Relaxed surfaces of RbTl2LaS2Se (P21/m)

Miller indices refer to the conventional cell with roughly a = 9.0 Å, b = 4.3 Å, c = 12.2 Å, beta = 90.2°. A slab's termination, or an adsorbate's site, needn't be the most stable one. Unless it was free, the lattice is the bulk crystal's, which may come from another functional.

A (001) slab (2 La, 2 Rb, 4 S, 2 Se and 4 Tl atoms), relaxed in r2SCAN+rVV10:
14
Lattice="4.2749 0 0 0 8.8709 0 0 0 25.1936" pbc="T T F"
Se 1.069 5.166 8.087
Tl 3.206 7.276 8.065
Tl 3.206 3.126 8.22
Rb 1.069 0.893 10.844
S 3.206 7.273 10.993
La 1.069 5.375 11.077
S 3.206 3.392 11.194
S 1.069 5.142 14
La 3.206 3.159 14.116
S 1.069 1.261 14.201
Rb 3.206 7.641 14.35
Tl 1.069 5.408 16.974
Tl 1.069 1.258 17.128
Se 3.206 3.368 17.106
